Relaxed point defects in CsCdP (P63/mmc)

Each is one defect in a periodic cell, named by the atoms that it adds and removes. Nearby atoms may have rearranged, and its site needn't be the most stable one. Unless it was free, the lattice is the bulk crystal's, which may come from another functional.

Cd in place of one P atom (Cd19Cs18P17, charge -3), relaxed in r2SCAN+rVV10:
54
Lattice="0 0 11.3877 13.2293 0 0 6.6147 11.4569 0" pbc="T T T"
Cs 4.419 0.046 0.033
Cs 8.848 0.025 0.023
Cs 2.292 3.844 0.007
Cs 6.63 3.831 0.015
Cs 4.426 7.66 0.006
Cs 6.624 11.387 0.026
Cd 13.187 5.256 2.636
P 8.851 10.117 2.62
Cd 13.225 2.579 2.655
Cd 10.947 1.217 2.803
Cd 4.418 5.08 2.834
P 6.625 6.345 2.809
P 15.479 6.397 2.802
Cd 6.625 8.893 2.823
Cd 15.448 8.905 2.825
P 13.236 10.166 2.759
Cd 2.289 1.229 2.869
Cd 6.628 1.27 2.852
P 4.472 2.538 2.863
P 8.773 2.546 2.907
Cd 8.851 5.098 2.886
Cd 11.026 8.902 2.887
P 17.622 10.12 3.01
P 10.999 6.419 3.261
Cs 15.406 3.854 5.622
Cs 6.606 11.424 5.627
Cs 4.416 0.006 5.659
Cs 6.594 3.836 5.668
Cs 11.026 3.751 5.66
Cs 4.407 7.604 5.672
Cs 13.298 7.648 5.669
Cs 8.738 7.71 5.706
Cs 15.401 11.446 5.651
P 8.823 5.103 8.435
P 2.204 1.278 8.454
P 11.023 1.269 8.519
Cd 8.816 2.55 8.497
Cd 4.396 2.557 8.518
P 13.233 5.091 8.484
Cd 6.614 6.371 8.51
Cd 11.031 6.363 8.514
Cd 15.434 6.358 8.527
P 11.028 8.918 8.523
Cd 17.638 10.184 8.5
P 6.611 1.288 8.552
Cd 13.227 2.543 8.566
P 4.419 5.103 8.587
P 6.618 8.917 8.568
P 15.435 8.916 8.597
Cd 8.821 10.195 8.566
Cd 13.228 10.192 8.559
Cs 10.877 3.801 11.378
Cs 8.847 7.572 11.385
Cs 13.229 7.616 11.383

Cd in place of one P atom (Cd19Cs18P17, charge -2, atomic moments summing to 0.2 μB), relaxed in r2SCAN+rVV10:
54
Lattice="0 0 11.3877 13.2293 0 0 6.6147 11.4569 0" pbc="T T T"
Cs 4.424 0.044 0.029
Cs 8.853 0.031 0.036
Cs 2.297 3.822 0.009
Cs 6.624 3.818 0.022
Cs 10.881 3.802 0.002
Cs 8.855 7.565 0.002
Cs 17.639 7.644 0.015
Cs 6.61 11.423 0.024
Cd 13.185 5.256 2.59
P 8.85 10.124 2.6
Cd 13.225 2.573 2.711
Cd 10.936 1.224 2.836
Cd 4.413 5.076 2.837
P 6.62 6.348 2.806
Cd 6.627 8.893 2.813
Cd 11.021 8.895 2.842
Cd 15.442 8.896 2.846
P 13.233 10.162 2.775
Cd 2.295 1.222 2.892
Cd 6.622 1.261 2.853
P 4.472 2.535 2.865
P 8.762 2.545 2.9
Cd 8.837 5.094 2.895
P 15.472 6.387 2.875
P 17.623 10.122 2.919
P 10.994 6.412 3.224
Cs 15.414 3.867 5.621
Cs 6.596 11.402 5.628
Cs 15.435 11.451 5.649
Cs 6.6 3.836 5.66
Cs 11.028 3.785 5.658
Cs 4.429 7.625 5.661
Cs 13.282 7.642 5.659
Cs 8.749 7.71 5.698
Cs 11.019 11.446 5.656
P 2.204 1.277 8.475
P 6.613 1.286 8.517
P 11.024 1.273 8.53
Cd 13.23 2.549 8.538
Cd 4.401 2.557 8.521
Cd 8.819 2.552 8.514
P 4.416 5.103 8.542
P 8.818 5.102 8.459
P 13.233 5.095 8.516
Cd 6.616 6.371 8.537
Cd 11.031 6.364 8.491
Cd 15.436 6.366 8.529
P 11.028 8.917 8.542
Cd 13.232 10.194 8.545
Cd 17.646 10.189 8.54
P 6.62 8.914 8.587
P 15.439 8.92 8.571
Cd 8.822 10.197 8.555
Cs 13.236 7.624 11.375

Cd in place of one Cs atom (Cd19Cs17P18, charge +1), relaxed in r2SCAN+rVV10:
54
Lattice="0 0 11.3877 13.2293 0 0 6.6147 11.4569 0" pbc="T T T"
Cs 2.181 3.728 0.043
Cs 6.613 3.839 0.044
Cs 10.827 11.446 0.01
Cs 14.889 11.444 0.01
Cd 18.357 11.447 0.008
Cs 11.054 3.984 0.071
P 17.74 10.288 2.187
Cd 11.039 1.405 2.739
Cd 15.443 8.933 2.692
Cd 6.704 8.965 2.683
Cd 2.162 1.258 2.839
P 4.387 2.551 2.821
Cd 4.443 5.085 2.845
P 15.492 6.408 2.837
Cd 6.579 1.302 2.903
P 8.803 2.564 2.943
Cd 8.82 5.128 2.867
Cd 13.269 5.144 2.879
P 6.617 6.415 2.862
P 11.045 6.378 2.856
Cd 11.065 8.908 2.887
P 13.246 2.593 2.993
P 8.87 10.198 2.989
P 13.266 10.203 2.987
Cs 2.23 3.812 5.714
Cs 6.64 3.822 5.713
Cs 11.043 3.842 5.726
Cs 4.427 7.598 5.682
Cs 8.859 7.622 5.701
Cs 13.267 7.616 5.707
Cs 11.025 11.445 5.712
Cs 15.499 11.446 5.718
Cs 19.812 11.448 5.698
P 2.253 1.242 8.415
P 6.65 1.23 8.439
P 6.634 8.845 8.384
Cd 4.45 2.527 8.52
P 4.437 5.057 8.546
Cd 6.66 6.293 8.515
P 15.419 8.868 8.5
Cd 13.194 10.131 8.518
P 8.88 5.025 8.554
P 13.236 5.027 8.556
Cd 15.443 6.306 8.551
Cd 11.057 6.351 8.56
P 11 8.884 8.6
Cd 8.776 10.181 8.568
Cd 8.83 2.497 8.719
Cd 13.319 2.48 8.726
Cd 17.657 10.025 8.671
P 11.133 1.149 9.215
Cs 4.456 7.449 11.337
Cs 13.224 7.595 11.365
Cs 8.794 7.709 11.37

Cd in place of one P atom (Cd37Cs36P35, charge +2, atomic moments summing to 0.4 μB), relaxed in r2SCAN+rVV10:
108
Lattice="-4.4098 15.2759 0 11.0244 -3.819 11.3877 11.0244 -3.819 -11.3877" pbc="T T T"
Cd 11.075 1.594 -8.559
Cd 8.575 -2.749 -8.521
Cd 10.996 -1.245 -8.539
P 8.774 2.557 -8.546
Cd 8.825 5.114 -8.54
P 6.604 6.332 -8.538
Cd 6.578 8.847 -8.543
P 8.782 10.12 -8.544
Cs 8.763 0.037 -5.665
Cs 6.608 3.829 -5.683
Cs 4.385 7.604 -5.675
Cs 8.819 7.628 -5.672
Cs 15.515 -3.851 -5.589
Cs 13.305 0.055 -5.646
Cs 11.03 3.891 -5.635
Cs 2.144 11.411 -5.642
Cs 6.603 11.362 -5.643
P 8.825 -2.553 -2.898
P 13.232 -2.55 -2.914
Cd 6.624 -1.288 -2.885
Cd 11.031 -1.277 -2.895
P 6.621 1.265 -2.895
P 11.025 1.27 -2.899
P 15.431 1.269 -2.882
Cd 4.418 2.538 -2.856
Cd 8.825 2.546 -2.872
Cd 13.229 2.546 -2.86
Cd 6.611 6.362 -2.852
P 2.197 8.909 -2.85
P 6.61 8.907 -2.866
Cd -0.009 10.184 -2.851
Cd 4.402 10.175 -2.863
Cd 8.818 10.177 -2.857
P -0.002 12.727 -2.856
Cd 17.647 -5.107 -2.808
P 17.645 -2.554 -2.795
Cd 15.442 -1.28 -2.841
P 2.207 1.269 -2.773
P 4.408 5.088 -2.841
P 8.814 5.09 -2.836
P 13.222 5.09 -2.842
Cd 2.206 6.366 -2.841
Cd 11.017 6.364 -2.841
Cd 15.425 6.357 -2.823
P 11.023 8.907 -2.842
Cs 4.491 -0.036 -0.104
Cs 8.839 -0.011 -0.051
Cs 2.298 3.885 -0.051
Cs 0.011 7.713 -0.065
Cs 11.019 -3.809 -0.035
Cs 15.395 -3.822 -0.021
Cs 19.786 -3.79 -0.026
Cs 13.222 -0.011 -0.033
Cs 17.629 0.013 -0.01
Cs 6.635 3.814 -0.03
Cs 11.01 3.793 -0.031
Cs 15.406 3.777 -0.023
Cs 8.795 7.638 -0.024
Cs 13.171 7.597 -0.043
Cs 4.417 7.675 -0.021
Cs -2.205 11.443 -0.02
Cs 2.22 11.472 -0.043
P 17.595 -5.078 2.848
Cd 8.823 -2.525 2.848
Cd 13.212 -2.542 2.848
Cd 17.59 -2.542 2.847
P 6.606 -1.264 2.847
P 11.015 -1.269 2.847
P 15.413 -1.274 2.848
Cd 2.564 1.073 2.848
Cd 6.656 1.249 2.848
Cd 11.007 1.256 2.847
Cd 15.418 1.263 2.849
P 13.209 2.508 2.849
P 8.815 2.55 2.848
Cd 13.152 5.025 2.848
Cd 8.813 5.086 2.848
P 15.39 6.247 2.83
P 6.637 6.39 2.845
Cd 6.614 8.928 2.847
Cd 10.978 8.886 2.85
Cd 2.224 9.02 2.85
P -0.015 10.201 2.847
P 4.428 10.226 2.845
P 8.812 10.199 2.849
Cd 0.035 12.724 2.846
P 4.456 2.615 2.852
Cd 4.446 5.159 2.852
P 11.007 6.358 2.855
P 2.277 6.472 2.871
Cs 11.018 -3.811 5.733
Cs 15.395 -3.823 5.714
Cs 8.839 -0.012 5.746
Cs 13.22 -0.014 5.726
Cs 6.638 3.814 5.726
Cs 11.009 3.791 5.725
Cs 8.79 7.639 5.72
Cs 4.422 7.681 5.721
Cs 2.219 11.472 5.738
P 8.814 5.089 8.535
Cd 6.612 6.361 8.547
P 8.825 -2.552 8.591
Cd 11.032 -1.276 8.591
P 11.026 1.271 8.594
Cd 8.824 2.543 8.569
P 6.609 8.908 8.587
Cd 8.816 10.177 8.557
Cs 6.6 11.377 11.344

One Cs vacancy (Cd36Cs35P36, charge -1), relaxed in r2SCAN+rVV10:
107
Lattice="-4.4098 15.2759 0 11.0244 -3.819 11.3877 11.0244 -3.819 -11.3877" pbc="T T T"
Cd 8.802 5.11 -8.558
P 6.613 6.4 -8.568
Cd 8.881 -2.58 -8.548
Cd 11.016 1.286 -8.52
P 8.814 2.555 -8.541
Cd 6.61 8.983 -8.54
P 11.023 -1.247 -8.377
P 4.389 10.175 -8.367
P 8.837 10.172 -8.382
Cs 11.02 -3.818 -5.66
Cs 15.435 -3.799 -5.692
Cs 8.793 -0.008 -5.687
Cs 13.244 -0.001 -5.686
Cs 6.615 3.821 -5.706
Cs 11.028 3.827 -5.691
Cs 4.418 7.62 -5.684
Cs 8.81 7.624 -5.686
Cs 2.191 11.482 -5.685
Cd 17.635 -5.088 -2.866
Cd 4.416 2.55 -2.868
P 2.193 8.908 -2.851
P 8.807 -2.541 -2.825
P 13.227 -2.543 -2.825
P 17.642 -2.543 -2.836
Cd 6.59 -1.275 -2.815
Cd 11.019 -1.268 -2.835
Cd 15.437 -1.271 -2.838
P 6.615 1.273 -2.831
P 11.032 1.28 -2.847
P 15.434 1.277 -2.833
Cd 8.823 2.545 -2.844
Cd 13.241 2.567 -2.822
P 4.408 5.094 -2.828
P 8.828 5.094 -2.847
P 13.262 5.112 -2.815
Cd 2.193 6.353 -2.822
Cd 6.619 6.363 -2.837
Cd 11.049 6.362 -2.825
Cd 15.503 6.402 -2.842
P 6.61 8.911 -2.821
P 11.024 8.909 -2.837
Cd -0.008 10.202 -2.822
Cd 4.399 10.183 -2.834
Cd 8.82 10.183 -2.835
P -0.034 12.748 -2.801
Cs 19.926 -3.957 -0.001
Cs 11.024 -3.819 0.001
Cs 15.447 -3.821 -0.007
Cs 4.244 0.001 0.002
Cs 8.803 0.004 0.001
Cs 13.24 0.015 0
Cs 17.649 -0.002 -0.004
Cs 2.12 3.681 0
Cs 6.606 3.813 -0.004
Cs 11.033 3.826 0.005
Cs 15.519 3.958 0.002
Cs -0.01 7.641 0.006
Cs 4.399 7.624 0.002
Cs 8.836 7.635 0.001
Cs 13.396 7.637 0.001
Cs 2.192 11.46 0.009
Cs -2.287 11.596 0.003
P 17.673 -5.109 2.802
Cd 17.647 -2.563 2.823
Cd 8.819 -2.544 2.835
Cd 13.24 -2.544 2.835
P 6.615 -1.27 2.838
P 11.03 -1.272 2.822
Cd 2.137 1.237 2.844
Cd 6.59 1.277 2.826
Cd 11.02 1.276 2.838
Cd 15.446 1.286 2.824
P 4.377 2.527 2.816
P 8.811 2.545 2.848
P 13.231 2.544 2.829
Cd 4.398 5.072 2.823
Cd 8.816 5.094 2.845
P 2.205 6.362 2.834
P 6.608 6.359 2.849
P 11.025 6.365 2.832
Cd 2.203 8.91 2.838
Cd 6.62 8.907 2.836
Cd 11.049 8.913 2.816
P -0.003 10.182 2.837
P 4.412 10.182 2.826
P 8.832 10.18 2.826
P 15.446 -1.27 2.852
Cd 13.223 5.089 2.869
Cd 0.004 12.727 2.868
Cs 11.029 -3.819 5.661
Cs 15.448 -3.844 5.685
Cs 8.83 0.015 5.687
Cs 13.22 0.019 5.685
Cs 6.611 3.812 5.692
Cs 11.024 3.818 5.706
Cs 4.395 7.64 5.687
Cs 8.847 7.647 5.688
Cs 2.204 11.438 5.693
P 8.802 -2.533 8.383
P 13.25 -2.536 8.367
P 6.616 8.886 8.378
Cd 11.029 -1.344 8.542
P 8.825 5.083 8.542
Cd 6.623 6.353 8.52
Cd 8.758 10.219 8.548
P 11.026 1.238 8.57
Cd 8.837 2.529 8.56
